Relaxed structures from a DFT study of interstitial H in amorphous In-Ga-Zn oxide (In:Ga:Zn = 3:1:2)

They can include metastable forms and reference structures, such as a clean host or a free molecule. Learned potentials proposed many of the starting structures, and made any amorphous part.

A periodic cell (Ga12HIn36O96Zn24, charge -1), relaxed in HSE06:
169
Lattice="12.9333 0 0 0 12.9333 0 0 0 12.9333" pbc="T T T"
O 4.046 11.49 0.039
O 4.911 8.411 0.091
O 7.457 6.877 0.194
O 7.107 10.621 0.287
O 7.826 3.977 0.413
Ga 1.144 4.746 0.5
Zn 3.249 2.332 0.67
O 7.714 0.672 0.802
O 10.28 3.029 1.012
O 4.367 5.333 1.022
O 10.605 12.708 0.985
O 12.299 5.034 1.071
Zn 11.316 6.737 1.125
In 8.915 11.471 1.137
In 5.93 4.072 1.206
O 0.155 0.6 1.305
O 1.866 6.389 1.316
Zn 8.595 7.825 1.342
Ga 12.848 11.708 1.292
In 1.4 8.523 1.399
O 12.265 8.48 1.391
Zn 5.969 9.329 1.419
O 9.777 9.457 1.41
O 1.945 3.493 1.589
O 1.666 11.031 1.966
In 3.65 11.832 2.038
O 5.665 12.642 2.093
O 3.065 0.931 2.193
In 8.931 4.351 2.231
O 9.686 6.382 2.173
In 10.763 1.403 2.261
Ga 7.123 1.183 2.55
Ga 11.166 9.39 2.614
In 3.173 5.419 2.738
O 7.206 8.462 2.683
O 5.839 2.513 2.813
O 12.116 10.92 2.832
O 8.692 2.293 2.883
O 4.777 10.166 2.859
In 1.145 1.439 2.97
O 6.975 4.972 2.995
O 8.406 11.261 3.14
O 12.359 2.525 3.24
In 12.464 4.586 3.287
O 1.723 8.61 3.407
Zn 4.02 2.089 3.467
O 4.371 6.938 3.535
O 12.14 6.637 3.782
In 6.292 11.432 3.778
O 10.385 4.407 3.874
In 6.471 6.877 3.869
O 4.072 4.003 4.032
O 1.446 5.246 4.032
Zn 8.399 9.3 3.989
In 1.007 10.756 4.057
O 10.407 0.593 4.171
In 3.724 8.782 4.237
O 10.34 8.885 4.168
O 7.193 0.464 4.279
In 10.165 6.54 4.324
O 0.58 12.827 4.538
O 2.353 1.978 4.633
Zn 9.502 2.726 4.635
In 6.196 3.758 4.688
O 8.311 7.099 4.947
In 0.76 7.376 4.944
O 2.895 10.545 4.971
In 8.914 12.3 5.027
O 5.052 12.278 5.274
In 2.348 3.927 5.401
O 5.482 8.343 5.449
O 7.549 10.438 5.36
O 0.11 9.552 5.485
Zn 11.122 9.852 5.645
In 11.78 0.575 5.726
O 8.082 3.538 5.749
O 6.172 5.613 5.692
O 2.615 7.514 5.943
Zn 1.811 0.633 5.953
In 6.24 0.7 6.31
O 10.584 2.339 6.255
In 4.478 6.628 6.329
Ga 3.891 11.315 6.284
O 10.689 11.706 6.259
O 5.478 2.609 6.382
O 0.469 3.875 6.398
O 10.363 5.839 6.452
In 8.103 5.705 6.64
O 8.179 0.26 6.809
O 3.515 4.826 6.812
In 11.466 4.137 6.895
In 6.697 9.257 6.89
O 0.026 7.219 6.969
O 2.763 12.428 7.144
O 0.218 0.927 7.293
O 2.928 2.257 7.394
Zn 0.273 9.375 7.44
O 10.991 9.199 7.492
O 4.81 10.309 7.54
In 8.831 2.404 7.559
Ga 4.418 3.443 7.729
Zn 11.144 7.24 7.711
O 7.623 7.556 7.719
H 7.824 11.511 7.657
Zn 1.026 2.685 7.8
Zn 1.747 6.982 7.796
O 5.302 0.197 8.214
O 7.547 10.75 8.21
Ga 3.55 0.756 8.325
O 8.509 4.472 8.328
O 4.507 7.469 8.268
In 10.744 11.024 8.348
O 1.715 8.83 8.732
O 11.062 3.352 8.789
O 5.363 4.689 8.751
O 12.846 11.009 8.758
In 3.707 9.273 8.981
Zn 0.486 12.842 9.012
O 2.413 5.838 9.172
O 10.032 6.856 9.277
Ga 4.242 6.001 9.362
Ga 8.284 7.394 9.422
In 5.946 11.569 9.408
O 2.289 0.44 9.635
O 4.185 2.47 9.638
O 1.008 3.281 9.623
Zn 10.142 4.853 9.599
O 10.101 12.344 9.641
Zn 7.063 4.303 9.662
In 8.503 0.932 9.876
O 12.426 5.769 9.87
Zn 12.083 2.533 10.183
Ga 1.09 5.074 10.199
Zn 2.421 2.338 10.447
In 0.745 9.848 10.434
O 5.073 9.939 10.386
O 7.465 6.067 10.473
O 7.742 8.755 10.538
O 7.074 2.611 10.678
O 11.956 8.924 10.684
O 2.543 10.691 10.674
O 12.558 0.68 10.755
Zn 11.396 7.037 10.779
O 7.366 12.237 10.791
O 4.596 6.634 11.015
Ga 5.361 2.149 11.055
O 5.019 0.308 11.219
Zn 8.059 10.467 11.259
In 3.049 12.543 11.433
O 9.745 1.449 11.47
O 10.082 4.706 11.56
In 6.316 7.664 11.619
In 10.89 12.617 11.646
O 1.94 5.151 11.847
O 12.708 3.197 12.049
Zn 3.799 9.731 12.065
O 9.721 10.914 12.08
O 2.302 1.414 12.171
Zn 8.492 5.592 12.174
O 10.487 7.378 12.438
Zn 0.385 1.403 12.489
O 2.194 8.528 12.457
In 11.078 9.389 12.518
O 12.52 11.052 12.539
Ga 11.233 3.955 12.734
In 3.379 6.689 12.668
Zn 8.595 2.253 12.764
O 4.956 2.694 12.797
In 6.111 12.442 12.856

A periodic cell (Ga12In36O96Zn24), relaxed in r2SCAN:
168
Lattice="12.9333 0 0 0 12.9333 0 0 0 12.9333" pbc="T T T"
O 4.852 8.408 0.106
O 4.068 11.479 0.079
O 7.36 6.848 0.178
O 7.082 10.6 0.273
O 7.845 3.945 0.363
Ga 1.132 4.83 0.472
Zn 3.247 2.417 0.623
O 7.768 0.617 0.835
O 10.302 2.971 0.936
O 10.721 12.615 0.935
O 12.273 5.039 1.022
O 4.38 5.437 1.031
In 8.929 11.491 1.039
Zn 11.268 6.725 1.094
In 5.952 4.164 1.169
Ga 12.674 11.736 1.238
O 0.152 0.616 1.292
O 1.834 6.478 1.297
Zn 8.515 7.832 1.292
O 12.213 8.461 1.333
O 9.737 9.448 1.349
In 1.36 8.66 1.385
Zn 5.936 9.335 1.399
O 1.975 3.598 1.565
O 1.617 10.998 1.947
O 3.094 0.943 2.099
O 9.631 6.421 2.14
In 3.614 11.813 2.077
In 10.882 1.386 2.187
In 8.933 4.339 2.167
O 5.717 12.675 2.253
Ga 11.124 9.363 2.57
Ga 7.202 1.128 2.653
In 3.135 5.401 2.703
O 7.156 8.469 2.654
O 12.078 10.892 2.834
O 8.764 2.239 2.871
O 5.932 2.472 2.869
O 4.769 10.159 2.857
In 1.191 1.375 2.98
O 6.975 4.983 2.954
O 8.342 11.28 3.008
O 12.432 2.527 3.206
In 12.499 4.584 3.244
Zn 4.104 2.024 3.405
O 1.641 8.644 3.448
O 10.409 4.431 3.743
O 12.127 6.651 3.733
O 4.271 6.898 3.669
In 6.405 6.874 3.823
In 6.298 11.377 3.855
O 4.088 3.96 3.962
Zn 8.379 9.138 4.027
O 10.561 0.543 4.084
O 1.452 5.246 4.059
In 0.965 10.72 4.087
In 3.675 8.817 4.243
O 10.358 8.911 4.173
In 10.139 6.532 4.28
O 7.419 0.486 4.562
O 2.474 1.853 4.607
Zn 9.607 2.785 4.553
O 0.595 12.796 4.555
In 6.207 3.748 4.679
In 9.094 12.155 4.737
O 8.273 7.193 4.881
O 2.945 10.659 4.923
In 0.745 7.291 4.952
O 7.653 10.423 5.313
In 2.416 3.834 5.354
O 5.465 8.397 5.429
O 5.233 12.266 5.442
O 8.17 3.688 5.637
In 11.811 0.649 5.744
O 6.141 5.636 5.651
O 0.138 9.564 5.696
Zn 11.146 9.85 5.676
Zn 1.878 0.544 5.955
O 2.526 7.577 6.007
O 10.764 2.505 6.1
O 10.517 11.73 6.227
O 0.537 3.624 6.272
In 4.404 6.631 6.272
Ga 3.958 11.309 6.315
O 5.565 2.627 6.419
O 10.263 5.88 6.402
In 6.403 0.738 6.524
In 8.063 5.752 6.592
O 3.523 4.788 6.788
In 11.803 4.533 6.944
O 12.803 6.619 6.909
In 6.752 9.232 6.857
O 2.786 12.353 7.203
O 0.257 0.816 7.306
O 2.992 2.171 7.358
In 9.146 2.794 7.405
O 10.887 9.266 7.519
Zn 11.057 7.346 7.633
Zn 0.237 9.863 7.628
O 4.847 10.266 7.593
Ga 4.433 3.42 7.726
O 7.639 7.521 7.712
O 8.112 1.053 7.769
Zn 1.084 2.554 7.76
Zn 1.579 7.064 7.797
O 4.489 7.45 8.22
O 7.712 10.603 8.165
In 9.811 10.932 8.16
O 5.351 0.117 8.321
Ga 3.591 0.699 8.371
O 8.477 4.513 8.358
O 10.999 3.362 8.64
O 1.613 8.835 8.712
O 5.334 4.69 8.764
In 3.639 9.21 8.996
O 2.336 5.87 9.118
O 12.807 11.022 9.083
Zn 0.463 12.803 9.055
O 10.052 6.861 9.245
Ga 4.174 5.998 9.317
In 6.022 11.286 9.264
Ga 8.294 7.366 9.42
O 0.998 3.259 9.541
O 9.986 12.43 9.468
O 4.168 2.461 9.623
Zn 10.162 4.875 9.583
O 2.281 0.446 9.658
Zn 7.021 4.323 9.666
O 12.33 5.585 9.836
In 8.285 0.773 9.893
Zn 12.066 2.583 10.088
Ga 1.072 5.047 10.158
Zn 2.395 2.336 10.432
O 5.153 9.686 10.389
O 7.07 2.518 10.477
O 7.449 6.054 10.465
O 7.837 8.693 10.595
O 2.676 10.697 10.611
O 12.515 0.743 10.719
In 0.795 9.854 10.656
Zn 11.404 6.937 10.772
O 12.103 8.707 10.821
O 7.223 12.106 10.783
Ga 5.352 2.192 11.043
O 4.526 6.635 10.978
Zn 7.976 10.398 11.323
O 5 0.415 11.381
O 9.626 1.366 11.386
In 10.883 12.564 11.427
O 10.021 4.629 11.509
In 3.064 12.57 11.465
In 6.247 7.684 11.555
O 1.908 5.199 11.806
O 12.697 3.21 11.956
Zn 3.832 9.748 12.035
O 9.717 10.9 11.972
O 2.27 1.461 12.174
Zn 8.552 5.699 12.155
O 10.355 7.265 12.391
O 2.122 8.637 12.398
Zn 0.348 1.424 12.463
In 11.017 9.313 12.458
O 12.548 11.004 12.464
Ga 11.233 3.958 12.674
In 3.339 6.756 12.655
Zn 8.637 2.223 12.768
O 4.953 2.843 12.751
In 6.089 12.452 12.921
